Relaxed structures: In0.625Al0.375P/In0.25Ga0.75As0.9375P0.0625 on In0.625Al0.375P(001)

Each layer is strained to the substrate's lattice, and an alloy is one quasirandom cell.

Bulk In0.25Ga0.75As0.9375P0.0625, strained in its (001) plane (15 As, 12 Ga, 4 In and 1 P atoms), relaxed in r2SCAN+rVV10:
32
Lattice="8.0992 0 0 0 8.0992 0 0 0 11.5334" pbc="T T T"
In 8.086 4.072 0.741
Ga 4.07 4.064 0.752
Ga 4.109 8.081 0.8
In 8.042 8.076 0.781
As 2.129 4.05 2.223
As 5.974 4.062 2.248
As 2.113 8.097 2.245
P 5.982 8.087 2.27
Ga 2.074 2.037 3.631
Ga 6.023 1.995 3.596
Ga 2.077 6.061 3.63
Ga 6.026 6.106 3.593
As 8.08 5.996 4.926
As 8.089 2.106 4.95
As 4.058 2.017 5.083
As 4.074 6.081 5.06
Ga 8.069 4.067 6.438
Ga 4.069 4.064 6.454
Ga 4.068 8.083 6.468
In 8.078 8.086 6.464
As 2.031 4.139 7.815
As 6.055 4.05 7.903
As 2.13 8.009 7.904
As 5.966 0.003 7.989
Ga 2.083 6.062 9.345
Ga 6.027 6.059 9.347
In 2.08 2.041 9.358
Ga 6.014 2.043 9.353
As 0.004 6.085 10.644
As 7.997 2.014 10.732
As 4.146 2.026 10.939
As 4.06 6.067 10.852

A superlattice of the two layers (7 Al, 22 As, 18 Ga, 23 In and 26 P atoms), relaxed in r2SCAN:
96
Lattice="8.0992 0 0 0 8.0992 0 0 0 34.4412" pbc="T T T"
In 0.001 4.044 0.643
In 0.017 0.004 0.678
In 4.035 0.005 0.724
Al 4.046 4.044 0.677
P 5.97 4.046 2.037
P 2.128 4.044 2.062
P 2.013 0.003 2.222
P 6.089 0.001 2.174
In 6.044 2.064 3.611
In 6.044 6.033 3.606
In 2.062 2.07 3.664
In 2.062 6.028 3.657
P 8.077 2.139 5.097
P 8.078 5.958 5.092
P 4.081 2.027 5.207
P 4.08 6.071 5.203
Al 4.089 4.05 6.473
Al 8.059 4.05 6.467
Al 4.09 8.098 6.48
In 8.05 8.097 6.471
P 2.023 4.049 7.649
P 6.074 4.049 7.837
P 2.13 8.098 7.77
P 5.96 8.098 7.956
In 2.058 2.066 9.204
Al 6.047 2.062 9.206
In 2.059 6.032 9.205
Al 6.047 6.037 9.206
P 8 2.031 10.539
P 8 6.067 10.539
P 4.157 2.149 10.636
P 4.158 5.95 10.635
In 4.091 8.098 11.994
In 8.058 8.098 12.043
Al 4.087 4.05 12.05
In 8.065 4.05 12.066
P 2.144 4.051 13.414
P 5.954 4.05 13.486
P 2.048 8.097 13.464
P 6.05 8.098 13.558
In 2.093 2.029 14.961
In 6.014 2.042 15.016
In 2.092 6.069 14.968
In 6.015 6.057 15.019
P 0.017 2.032 16.387
P 0.015 6.067 16.396
P 4.039 2.009 16.605
P 4.042 6.09 16.612
Ga 4.077 0.004 17.942
In 8.068 0.004 17.884
In 0.014 4.045 17.879
Ga 4.043 4.046 17.863
As 5.969 4.04 19.334
As 2.101 0.004 19.39
P 5.988 0.011 19.357
As 2.136 4.047 19.367
Ga 6.021 1.995 20.704
Ga 2.072 6.063 20.748
Ga 6.024 6.107 20.66
Ga 2.07 2.038 20.761
As 8.066 5.996 22.016
As 8.081 2.108 22.057
As 4.084 6.082 22.146
As 4.062 2.016 22.188
Ga 4.073 4.068 23.542
Ga 8.061 4.071 23.524
Ga 4.072 8.08 23.555
In 8.071 8.084 23.555
As 2.028 4.141 24.889
As 6.055 4.052 24.985
As 2.13 8.009 24.98
As 5.963 0.003 25.073
In 2.079 2.044 26.43
Ga 6.014 2.045 26.425
Ga 2.081 6.061 26.413
Ga 6.026 6.059 26.417
As 0.002 6.093 27.705
As 7.994 2.005 27.802
As 4.061 6.06 27.908
As 4.149 2.034 28.003
In 8.082 4.077 29.317
Ga 4.078 4.07 29.355
Ga 4.112 8.076 29.365
In 8.039 8.07 29.389
As 2.116 4.053 30.794
As 5.991 4.074 30.843
As 2.136 8.095 30.809
P 5.958 8.076 30.855
Ga 2.082 2.032 32.183
Ga 6.016 1.988 32.162
Ga 2.082 6.066 32.193
Ga 6.014 6.113 32.206
As 8.097 2.009 33.47
As 0.005 6.089 33.489
As 4.052 2.102 33.634
As 4.042 5.997 33.655
